Relaxed surfaces of Sb8Se9S3 (P-1)

Miller indices refer to the conventional cell with roughly a = 8.0 Å, b = 11.6 Å, c = 13.2 Å, alpha = 90.3°, beta = 107.3°, gamma = 90.1°. A slab's termination, or an adsorbate's site, needn't be the most stable one. Unless it was free, the lattice is the bulk crystal's, which may come from another functional.

A (001) slab (6 S, 16 Sb and 18 Se atoms), relaxed in r2SCAN+rVV10 with the first 12 atoms held:
40
Lattice="7.787 0 0 -0.0008 11.2802 0 0 0 24.9683" pbc="T T F"
S 4.846 10.497 10.964
Se 0.951 10.586 11.105
Sb 0.894 5.92 11.293
Sb 4.857 5.999 11.367
Se 2.88 7.756 12.066
Se 6.795 7.786 12.105
Se 4.815 2.034 12.856
Se 0.95 2.087 12.877
Sb 6.793 0.293 13.596
Sb 2.846 0.225 13.652
Se 2.882 4.908 13.832
Se 6.783 4.88 13.884
Se 0.941 3.351 6.929
Se 4.863 3.381 6.972
Se 6.786 0.36 7.793
Sb 2.875 5.065 7.808
Sb 6.835 5.125 7.867
S 2.902 0.492 7.981
Se 4.838 7.064 8.972
Sb 0.962 1.676 9.072
Sb 4.836 1.673 9.066
S 0.946 6.964 9.058
Sb 2.926 9.221 9.872
Sb 6.766 9.233 9.858
S 6.797 4.165 10.094
Se 2.895 4.03 10.155
Se 4.833 9.614 14.828
S 0.948 9.756 14.892
Sb 0.961 3.512 15.108
Sb 4.805 3.511 15.06
S 2.888 1.302 15.872
Sb 2.871 7.274 15.936
Sb 6.803 7.268 15.939
Se 6.775 1.383 15.977
Sb 0.973 10.744 17.105
Se 0.939 5.964 17.218
Se 4.84 5.995 17.164
Sb 4.819 10.665 17.168
Se 6.806 9.026 18.039
Se 2.873 8.97 18.054

A (012) slab (18 S, 48 Sb and 54 Se atoms), relaxed in r2SCAN+rVV10:
120
Lattice="7.787 0 0 3.9137 25.3683 0 0 0 29.3286" pbc="T T F"
Se 4.821 1.946 6.846
S 0.919 2.018 7.009
Se 4.84 12.31 7.838
Se 8.742 12.371 7.759
Sb 2.92 14.116 7.806
Sb 6.769 14.115 7.765
Sb 6.752 18.677 7.943
Sb 2.914 18.776 7.944
Se 8.745 16.544 8.044
Se 4.859 20.704 8.031
Se 8.711 20.655 8.015
Se 6.78 6.209 8.153
S 4.838 16.604 8.168
Sb 0.926 0.081 8.321
S 2.896 6.232 8.417
Sb 8.739 25.342 8.364
Sb 2.917 3.348 8.743
Sb 6.741 3.324 8.721
Se 8.722 9.179 8.738
Se 4.861 9.169 8.797
Se 6.761 0.827 10.03
Se 2.886 0.878 10.003
Sb 4.838 6.762 9.957
Sb 8.731 6.795 9.956
Sb 2.882 10.386 10.246
Se 10.686 22.803 10.242
Se 6.788 22.864 10.207
Sb 6.827 10.425 10.335
S 4.822 3.76 10.405
Se 2.908 14.385 10.421
Se 6.783 14.357 10.375
S 6.788 18.493 10.384
Se 2.891 18.59 10.525
Se 0.928 3.741 10.554
Sb 8.718 16.347 10.622
Sb 4.88 16.442 10.607
Sb 4.865 21.092 10.7
Sb 8.716 21.1 10.679
Se 2.892 8.339 11.859
S 6.793 8.5 11.869
S 8.728 11.452 12.245
Se 4.832 11.594 12.243
Sb 6.779 24.191 13.131
Sb 10.714 24.188 13.171
Sb 2.857 3.377 13.337
Sb 6.805 3.442 13.321
Se 4.839 1.2 13.394
Se 6.795 16.091 13.428
S 0.937 1.269 13.525
Se 0.952 5.398 13.544
Se 4.819 5.365 13.504
Se 4.854 22.373 13.532
Se 8.744 22.432 13.505
S 2.902 16.122 13.634
Sb 8.682 9.473 13.687
Sb 4.848 9.518 13.813
Se 8.739 19.123 13.935
Se 4.864 19.115 13.987
Sb 6.768 13.046 14.159
Sb 2.912 13.06 14.163
Sb 4.828 16.75 15.166
Sb 8.759 16.764 15.169
Se 2.876 10.695 15.342
Se 6.788 10.687 15.394
Sb 10.68 20.292 15.516
Sb 6.845 20.337 15.642
S 4.838 13.688 15.694
S 2.889 3.173 15.803
Se 2.887 7.437 15.796
Se 6.783 7.378 15.824
Se 6.789 24.412 15.784
Se 10.708 24.445 15.825
Se 6.774 3.241 15.935
Se 8.732 13.719 15.9
Sb 4.809 0.999 16.007
Sb 0.97 1.064 15.992
Sb 0.962 5.619 16.197
Sb 4.813 5.622 16.158
Se 2.908 18.216 17.085
S 6.8 18.358 17.084
S 8.734 21.31 17.46
Se 4.848 21.471 17.47
Sb 2.875 8.718 18.629
Sb 6.811 8.71 18.65
Sb 2.86 13.368 18.722
Sb 6.81 13.463 18.706
Se 2.898 0.7 18.774
Se 4.849 11.22 18.804
S 6.791 0.682 18.924
S 8.739 11.317 18.945
Se 4.832 15.425 18.907
Se 8.744 15.453 18.954
Sb 8.7 19.385 18.993
Se 8.739 6.946 19.122
Se 4.841 7.007 19.087
Sb 4.859 19.424 19.082
Se 0.94 3.564 19.325
Se 4.853 3.615 19.298
Sb 6.796 23.015 19.373
Sb 10.689 23.048 19.372
Se 10.666 20.641 20.531
Sb 0.909 1.094 20.586
Sb 4.872 1.118 20.607
Se 6.805 20.631 20.591
S 4.845 23.578 20.912
Sb 2.9 4.361 21.008
Sb 6.788 4.468 20.965
S 2.903 13.206 21.16
Se 8.748 23.601 21.176
Se 2.881 9.106 21.297
Se 6.816 9.155 21.314
Se 6.782 13.266 21.285
Sb 4.826 11.034 21.385
Sb 8.775 11.133 21.386
Sb 4.82 15.694 21.522
Se 2.901 17.5 21.49
Sb 8.758 15.695 21.564
Se 6.785 17.439 21.57
S 2.907 2.424 22.32
Se 6.792 2.496 22.483

A (01-2) slab (18 S, 48 Sb and 54 Se atoms), relaxed in r2SCAN+rVV10:
120
Lattice="7.787 0 0 3.9169 25.221 0 0 0 29.3754" pbc="T T F"
Se 6.826 20.638 6.834
S 10.718 20.564 7.007
Sb 4.91 8.363 7.752
Sb 8.764 8.367 7.759
S 6.836 9.968 7.788
Se 2.94 10.15 7.769
Sb 1.012 3.686 7.97
Sb 4.846 3.772 7.993
Se 6.835 5.919 8.042
Se 8.78 16.24 8.049
Se 2.942 1.754 8.108
Se 6.819 1.803 8.136
Se 4.878 16.24 8.126
S 2.945 5.863 8.151
Sb 10.713 22.485 8.362
Sb 6.827 22.567 8.399
Sb 8.773 19.192 8.646
Se 6.849 13.2 8.695
Se 2.92 13.269 8.689
Sb 4.88 19.197 8.692
Sb 6.856 15.641 9.817
Sb 2.911 15.673 9.85
Se 8.766 21.609 10.011
Se 4.879 21.66 10.026
Sb 4.86 12.064 10.201
Sb 8.808 12.026 10.291
Se 8.808 24.911 10.322
S 4.881 4 10.427
Se 8.8 8.113 10.371
Se 4.876 8.157 10.364
S 4.902 25.07 10.41
Se 0.991 3.94 10.547
Se 2.929 18.728 10.49
Se 6.832 18.71 10.488
Sb 2.99 6.057 10.589
Sb 6.828 6.175 10.619
Sb 2.915 1.436 10.798
Sb 6.851 1.425 10.803
S 8.774 13.986 11.777
Se 4.886 14.138 11.776
Se 6.824 10.9 12.225
S 2.937 11.037 12.239
Sb 4.872 23.596 13.2
Sb 8.811 23.595 13.175
Sb 4.914 18.972 13.331
Sb 8.74 19.04 13.371
Se 10.735 21.207 13.429
S 6.819 -0.001 13.505
Se 4.877 6.359 13.53
Se 8.77 6.354 13.465
Se 6.84 17.011 13.531
Se 2.931 17.051 13.533
S 6.838 21.148 13.54
Se 2.926 0.159 13.582
Sb 2.9 13.041 13.649
Sb 6.848 13.017 13.733
Se 2.92 3.347 14.053
Se 6.835 3.276 14.058
Sb 8.788 9.456 14.14
Sb 4.856 9.492 14.179
Sb 2.915 5.712 15.236
Sb 6.847 5.675 15.197
Se 8.783 11.82 15.322
Se 4.868 11.891 15.317
Sb 4.855 2.151 15.642
Sb 1.016 2.126 15.726
Se 6.826 8.809 15.845
Se 8.777 15.009 15.794
S 8.781 19.241 15.835
Se 4.902 23.338 15.842
Se 8.78 23.378 15.844
Se 2.933 8.814 15.91
S 4.884 15.169 15.871
Se 4.885 19.181 15.946
Sb 6.88 21.348 16.005
Sb 10.706 21.417 16.044
Sb 2.961 16.793 16.175
Sb 6.808 16.794 16.201
S 0.979 4.13 17.137
Se 4.879 4.268 17.151
Se 6.817 1.03 17.599
S 2.929 1.182 17.598
Sb 4.852 13.743 18.572
Sb 8.788 13.731 18.578
Sb 4.875 8.993 18.757
Sb 8.713 9.111 18.787
Se 2.925 11.227 18.829
S 6.822 11.168 18.949
Se 4.904 21.66 18.885
Se 8.788 21.679 18.887
Se 6.827 7.011 19.011
Se 2.903 7.055 19.004
S 2.931 15.319 18.966
Sb 2.895 3.142 19.084
Se 6.812 15.477 19.053
Sb 6.843 3.104 19.174
Se 2.954 18.729 19.349
Se 6.853 18.78 19.365
Sb 4.922 24.716 19.525
Sb 8.764 24.748 19.559
Se 0.996 1.899 20.686
Se 4.855 1.967 20.68
Sb 6.847 21.197 20.729
Sb 10.74 21.192 20.684
Sb 8.793 17.821 20.976
Sb 4.907 17.904 21.013
S 8.758 9.304 21.225
Se 4.884 13.365 21.24
Se 10.742 24.149 21.249
Se 4.868 9.249 21.333
Se 8.761 13.414 21.267
Se 6.84 24.149 21.327
Sb 6.857 11.396 21.382
Sb 2.904 11.482 21.405
Se 0.976 5.018 21.607
S 4.867 5.199 21.588
Sb 2.939 6.801 21.617
Sb 6.793 6.804 21.623
S 4.902 19.825 22.368
Se 8.793 19.751 22.541

A (001) slab (12 S, 32 Sb and 36 Se atoms), relaxed in r2SCAN+rVV10 with the first 44 atoms held:
80
Lattice="7.787 0 0 -0.0008 11.2802 0 0 0 36.4071" pbc="T T F"
Se 2.88 7.756 12.066
Se 6.795 7.786 12.105
Se 4.815 2.034 12.856
Se 0.95 2.087 12.877
Sb 6.793 0.293 13.596
Sb 2.846 0.225 13.652
Se 2.882 4.908 13.832
Se 6.783 4.88 13.884
Se 4.839 9.669 14.727
S 0.94 9.785 14.805
Sb 4.81 3.547 15.039
Sb 0.958 3.556 15.081
Sb 2.869 7.476 15.603
Sb 6.804 7.486 15.645
S 2.887 1.248 15.879
Se 6.775 1.363 15.957
Se 4.832 6.152 16.8
Se 0.945 6.125 16.852
Sb 0.981 10.808 17.033
Sb 4.821 10.74 17.088
Se 2.877 8.945 17.807
Se 6.799 8.999 17.828
Se 4.819 3.247 18.579
Se 0.947 3.276 18.618
Sb 6.757 5.033 19.317
Sb 2.934 5.112 19.391
Se 2.877 0.446 19.579
S 6.768 0.535 19.72
Se 0.927 6.955 20.432
S 4.815 6.846 20.501
Sb 0.899 1.771 20.785
Sb 4.849 1.776 20.799
Sb 2.85 9.174 21.324
Sb 6.8 9.179 21.338
S 2.884 4.104 21.622
Se 6.772 3.995 21.691
S 0.931 10.415 22.403
Se 4.822 10.503 22.544
Sb 4.765 5.837 22.732
Sb 0.942 5.917 22.806
Se 2.88 7.703 23.544
Se 6.752 7.673 23.505
Se 0.9 1.951 24.295
Se 4.822 2.005 24.316
Se 0.941 3.369 6.814
Se 4.865 3.384 6.879
Se 6.786 0.33 7.662
Sb 2.881 5.043 7.709
S 2.9 0.465 7.837
Sb 6.827 5.109 7.765
Sb 0.96 1.619 8.949
Se 4.837 7.066 8.902
Sb 4.835 1.583 8.964
S 0.944 6.98 8.982
Sb 2.909 9.182 9.842
Sb 6.772 9.186 9.836
S 6.799 4.169 10.01
Se 2.894 4.03 10.076
S 4.837 10.553 10.808
Se 0.95 10.666 10.958
Sb 0.901 5.858 11.158
Sb 4.853 5.967 11.261
Sb 2.878 0.162 25.144
Sb 6.721 0.078 25.217
Se 6.757 4.922 25.446
Se 2.867 4.879 25.495
Se 0.92 9.528 26.352
S 4.818 9.685 26.417
Sb 0.889 3.39 26.525
Sb 4.837 3.4 26.569
S 6.763 1.224 27.383
Se 2.858 1.302 27.481
Sb 2.889 7.122 27.525
Sb 6.743 7.134 27.527
Sb 4.842 10.663 28.649
Sb 0.906 10.581 28.704
Se 0.924 5.89 28.772
Se 4.812 5.851 28.815
Se 6.743 8.924 29.618
Se 2.893 8.975 29.599
